Relaxed structures: Ca2AgGa6Sn

One point defect at a time was put into Ca2AgGa6Sn: Ag-on-Ca antisite; Ga interstitial. The perfect cell has 30 atoms. Its lattice was held, and the atoms relaxed.

Ca2AgGa6Sn (P-4m2), relaxed in PBEsol:
{"group": "P-4m2", "cell": {"a": 4.322, "c": 10.956}, "sites": [["Ag", "1a", 0, 0, 0], ["Ca", "2g", 0, 0.5, 0.7388], ["Ga", "1c", 0.5, 0.5, 0.5], ["Ga", "1d", 0, 0, 0.5], ["Ga", "2g", 0, 0.5, 0.1487], ["Ga", "2g", 0, 0.5, 0.3707], ["Sn", "1b", 0.5, 0.5, 0]]}

A neutral Ag-on-Ca antisite in Ca2AgGa6Sn (P-4m2), 30-atom cell, relaxed in PBEsol:
30
Lattice="4.3221 4.3221 0 -4.3223 8.6444 0 0 0 10.9556" pbc="T T T"
Sn -2.161 6.483 0.131
Ag 0 8.644 0.096
Ga -2.071 4.224 1.685
Ga 2.161 4.322 1.687
Ga -2.251 8.743 1.685
Ag 0 2.161 1.907
Ca 0.003 6.483 2.932
Ca -0.004 10.806 2.932
Ga -2.137 4.283 4.099
Ga 2.161 4.322 4.1
Ga -2.186 8.683 4.099
Ga -0.003 0.028 5.504
Ga 2.14 2.17 5.513
Ga 0.003 4.295 5.504
Ga -2.161 6.483 5.487
Ga 2.182 6.474 5.513
Ga 0 8.644 5.511
Ga -0.005 6.468 6.918
Ga 0.004 10.82 6.918
Ga 0 2.161 6.961
Ca -2.153 4.306 8.123
Ca 2.161 4.322 8.139
Ca -2.17 8.661 8.123
Ga -0.094 6.545 9.334
Ga 0.094 10.744 9.334
Ga 0 2.161 9.377
Ag 0.014 4.362 10.915
Sn 2.08 6.455 10.923
Sn -2.08 10.834 10.923
Ag -0.014 12.926 10.915

A neutral Ag-on-Ca antisite in Ca2AgGa6Sn (P-4m2), 30-atom cell, relaxed in r2SCAN:
30
Lattice="4.3549 4.3549 0 -4.3549 8.7098 0 0 0 10.9817" pbc="T T T"
Sn -2.177 6.532 0.1
Ag 0 8.71 0.069
Ga -2.119 4.283 1.683
Ga 2.177 4.355 1.693
Ga -2.236 8.782 1.683
Ag 0 2.177 1.973
Ca 0.007 6.522 2.943
Ca -0.007 10.897 2.943
Ga -2.16 4.325 4.109
Ga 2.177 4.355 4.116
Ga -2.195 8.74 4.109
Ga 0.001 0.032 5.508
Ga 2.15 2.182 5.517
Ga -0.001 4.323 5.508
Ga -2.177 6.532 5.508
Ga 2.204 6.528 5.517
Ga 0 8.71 5.527
Ga 0.001 6.514 6.93
Ga -0.001 10.905 6.93
Ga 0 2.177 6.969
Ca 2.177 4.355 8.145
Ca -2.182 8.722 8.135
Ca 2.182 8.697 8.135
Ga 0 2.177 9.395
Ga -0.068 6.574 9.357
Ga 0.068 10.845 9.357
Ag 0.009 4.385 10.957
Sn 2.111 6.509 10.966
Sn -2.111 10.911 10.966
Ag -0.009 13.034 10.957

A neutral Ga interstitial in Ca2AgGa6Sn (P-4m2), 30-atom cell, relaxed in PBEsol:
31
Lattice="4.3221 4.3221 0 -4.3223 8.6444 0 0 0 10.9556" pbc="T T T"
Sn -2.166 6.481 0.015
Ag -0.064 4.606 0.64
Ag -4.201 8.429 0.676
Ga 1.89 8.551 1.583
Ga -1.818 8.71 1.593
Ga 2.175 4.291 1.742
Ca -0.004 2.169 2.872
Ca -0.002 6.476 3.026
Ca 0.02 10.811 3.015
Ga -2.109 8.644 4.006
Ga 2.106 8.652 4.006
Ga 2.152 4.322 4.175
Ga -0.106 4.259 5.415
Ga -2.166 6.489 5.432
Ga -4.234 8.697 5.408
Ga 2.206 6.572 5.485
Ga 0 8.647 5.491
Ga -2.218 10.718 5.484
Ga -0.026 6.413 6.828
Ga 0.014 10.877 6.831
Ga -0.01 2.147 7.049
Ca 2.135 4.321 7.494
Ca -1.931 8.587 7.958
Ca 1.928 8.725 7.963
Ga -0.082 0.793 9.287
Ga 0.043 3.476 9.3
Ga 0.003 6.308 9.294
Ga -0.025 11.026 9.298
Ag 0.019 8.661 10.66
Sn 2.035 2.172 10.817
Sn 2.268 6.435 10.818
